Relaxed structures: Nb2Co

Biaxial strain was applied to Nb2Co in the (110) plane. Positive strain is tensile. The atoms and the rest of the lattice relaxed, so that the only stress is the imposed one.

Nb2Co (I4/mcm), relaxed in vdW-DF3-opt2 (Quantum ESPRESSO):
{"group": "I4/mcm", "cell": {"a": 6.07, "c": 4.966}, "sites": [["Co", "4a", 0, 0, 0.25], ["Nb", "8h", 0.1596, 0.3404, 0]]}

Nb2Co (I4/mcm), -3% biaxial strain in the (110) plane, relaxed in r2SCAN (our DFT code):
{"group": "Fmmm", "cell": {"a": 4.85, "b": 8.339, "c": 8.922}, "sites": [["Co", "8f", 0.25, 0.25, 0.25], ["Nb", "8h", 0, 0.1607, 0], ["Nb", "8i", 0, 0, 0.341]]}

Nb2Co (I4/mcm), -3% biaxial strain in the (110) plane, relaxed in PBEsol (our DFT code):
{"group": "Fmmm", "cell": {"a": 4.793, "b": 8.299, "c": 8.869}, "sites": [["Co", "8f", 0.25, 0.25, 0.25], ["Nb", "8h", 0, 0.1605, 0.5], ["Nb", "8i", 0, 0, 0.1585]]}

Nb2Co (I4/mcm), -3% biaxial strain in the (110) plane, relaxed in r2SCAN+rVV10 (our DFT code):
{"group": "Fmmm", "cell": {"a": 4.841, "b": 8.313, "c": 8.893}, "sites": [["Co", "8f", 0.25, 0.25, 0.25], ["Nb", "8h", 0, 0.1606, 0], ["Nb", "8i", 0, 0, 0.3411]]}

Nb2Co (I4/mcm), -3% biaxial strain in the (110) plane, relaxed in HSE06 (our DFT code):
{"group": "Fmmm", "cell": {"a": 4.878, "b": 8.255, "c": 8.866}, "sites": [["Co", "8f", 0.25, 0.25, 0.25], ["Nb", "8h", 0, 0.1604, 0], ["Nb", "8i", 0, 0, 0.3406]]}

Nb2Co (I4/mcm), -1.5% biaxial strain in the (110) plane, relaxed in r2SCAN (our DFT code):
{"group": "Fmmm", "cell": {"a": 4.925, "b": 8.468, "c": 8.759}, "sites": [["Co", "8f", 0.25, 0.25, 0.25], ["Nb", "8h", 0, 0.1604, 0.5], ["Nb", "8i", 0, 0, 0.1596]]}

Nb2Co (I4/mcm), -1.5% biaxial strain in the (110) plane, relaxed in PBEsol (our DFT code):
{"group": "Fmmm", "cell": {"a": 4.867, "b": 8.427, "c": 8.711}, "sites": [["Co", "8f", 0.25, 0.25, 0.25], ["Nb", "8h", 0, 0.1601, 0.5], ["Nb", "8i", 0, 0, 0.1592]]}

Nb2Co (I4/mcm), -1.5% biaxial strain in the (110) plane, relaxed in r2SCAN+rVV10 (our DFT code):
{"group": "Fmmm", "cell": {"a": 4.915, "b": 8.441, "c": 8.732}, "sites": [["Co", "8f", 0.25, 0.25, 0.25], ["Nb", "8h", 0, 0.1603, 0], ["Nb", "8i", 0, 0, 0.3405]]}

Nb2Co (I4/mcm), -1.5% biaxial strain in the (110) plane, relaxed in HSE06 (our DFT code):
{"group": "Fmmm", "cell": {"a": 4.953, "b": 8.383, "c": 8.689}, "sites": [["Co", "8f", 0.25, 0.25, 0.25], ["Nb", "8h", 0, 0.1605, 0.5], ["Nb", "8i", 0, 0, 0.1601]]}

Nb2Co (I4/mcm), +1.5% biaxial strain in the (110) plane, relaxed in r2SCAN (our DFT code):
{"group": "Fmmm", "cell": {"a": 5.075, "b": 8.433, "c": 8.726}, "sites": [["Co", "8f", 0.25, 0.25, 0.25], ["Nb", "8h", 0, 0.1604, 0.5], ["Nb", "8i", 0, 0, 0.1599]]}

Nb2Co (I4/mcm), +1.5% biaxial strain in the (110) plane, relaxed in PBEsol (our DFT code):
{"group": "Fmmm", "cell": {"a": 5.015, "b": 8.402, "c": 8.684}, "sites": [["Co", "8f", 0.25, 0.25, 0.25], ["Nb", "8h", 0, 0.1602, 0], ["Nb", "8i", 0, 0, 0.3405]]}

Nb2Co (I4/mcm), +1.5% biaxial strain in the (110) plane, relaxed in r2SCAN+rVV10 (our DFT code):
{"group": "Fmmm", "cell": {"a": 5.065, "b": 8.409, "c": 8.698}, "sites": [["Co", "8f", 0.25, 0.25, 0.25], ["Nb", "8h", 0, 0.1604, 0], ["Nb", "8i", 0, 0, 0.3402]]}

Nb2Co (I4/mcm), +1.5% biaxial strain in the (110) plane, relaxed in HSE06 (our DFT code):
{"group": "Fmmm", "cell": {"a": 5.104, "b": 8.33, "c": 8.638}, "sites": [["Co", "8f", 0.25, 0.25, 0.25], ["Nb", "8h", 0, 0.1605, 0.5], ["Nb", "8i", 0, 0, 0.1603]]}

Nb2Co (I4/mcm), +3% biaxial strain in the (110) plane, relaxed in r2SCAN (our DFT code):
{"group": "Fmmm", "cell": {"a": 5.15, "b": 8.278, "c": 8.855}, "sites": [["Co", "8f", 0.25, 0.25, 0.25], ["Nb", "8h", 0, 0.1606, 0.5], ["Nb", "8i", 0, 0, 0.1598]]}

Nb2Co (I4/mcm), +3% biaxial strain in the (110) plane, relaxed in PBEsol (our DFT code):
{"group": "Fmmm", "cell": {"a": 5.089, "b": 8.254, "c": 8.812}, "sites": [["Co", "8f", 0.25, 0.25, 0.25], ["Nb", "8h", 0, 0.1605, 0], ["Nb", "8i", 0, 0, 0.3408]]}

Nb2Co (I4/mcm), +3% biaxial strain in the (110) plane, relaxed in vdW-DF3-opt2 (Quantum ESPRESSO):
{"group": "Fmmm", "cell": {"a": 5.116, "b": 8.282, "c": 8.842}, "sites": [["Co", "8f", 0.25, 0.25, 0.25], ["Nb", "8h", 0, 0.1604, 0.5], ["Nb", "8i", 0, 0, 0.1591]]}

Nb2Co (I4/mcm), +3% biaxial strain in the (110) plane, relaxed in AM05 (VASP):
{"group": "Fmmm", "cell": {"a": 5.086, "b": 8.284, "c": 8.835}, "sites": [["Co", "8f", 0.25, 0.25, 0.25], ["Nb", "8h", 0, 0.161, 0], ["Nb", "8i", 0, 0, 0.3406]]}

Nb2Co (I4/mcm), +3% biaxial strain in the (110) plane, relaxed in r2SCAN+rVV10 (our DFT code):
{"group": "Fmmm", "cell": {"a": 5.14, "b": 8.256, "c": 8.827}, "sites": [["Co", "8f", 0.25, 0.25, 0.25], ["Nb", "8h", 0, 0.1606, 0], ["Nb", "8i", 0, 0, 0.3403]]}

Nb2Co (I4/mcm), +3% biaxial strain in the (110) plane, relaxed in HSE06 (our DFT code):
{"group": "Fmmm", "cell": {"a": 5.179, "b": 8.152, "c": 8.766}, "sites": [["Co", "8f", 0.25, 0.25, 0.25], ["Nb", "8h", 0, 0.1604, 0.5], ["Nb", "8i", 0, 0, 0.1602]]}

Nb2Co (I4/mcm), +3% biaxial strain in the (110) plane, other dimensions held, relaxed in r2SCAN (our DFT code):
{"group": "Fmmm", "cell": {"a": 5.15, "b": 8.597, "c": 8.855}, "sites": [["Co", "8f", 0.25, 0.25, 0.25], ["Nb", "8h", 0, 0.1612, 0.5], ["Nb", "8i", 0, 0, 0.1607]]}

Nb2Co (I4/mcm), +3% biaxial strain in the (110) plane, other dimensions held, relaxed in PBEsol (our DFT code):
{"group": "Fmmm", "cell": {"a": 5.089, "b": 8.556, "c": 8.812}, "sites": [["Co", "8f", 0.25, 0.25, 0.25], ["Nb", "8h", 0, 0.1609, 0], ["Nb", "8i", 0, 0, 0.3397]]}

Nb2Co (I4/mcm), +3% biaxial strain in the (110) plane, other dimensions held, relaxed in r2SCAN+rVV10 (our DFT code):
{"group": "Fmmm", "cell": {"a": 5.14, "b": 8.57, "c": 8.827}, "sites": [["Co", "8f", 0.25, 0.25, 0.25], ["Nb", "8h", 0, 0.1612, 0], ["Nb", "8i", 0, 0, 0.3394]]}

Nb2Co (I4/mcm), +3% biaxial strain in the (110) plane, other dimensions held, relaxed in HSE06 (our DFT code):
{"group": "Fmmm", "cell": {"a": 5.179, "b": 8.511, "c": 8.766}, "sites": [["Co", "8f", 0.25, 0.25, 0.25], ["Nb", "8h", 0, 0.1612, 0.5], ["Nb", "8i", 0, 0, 0.1611]]}
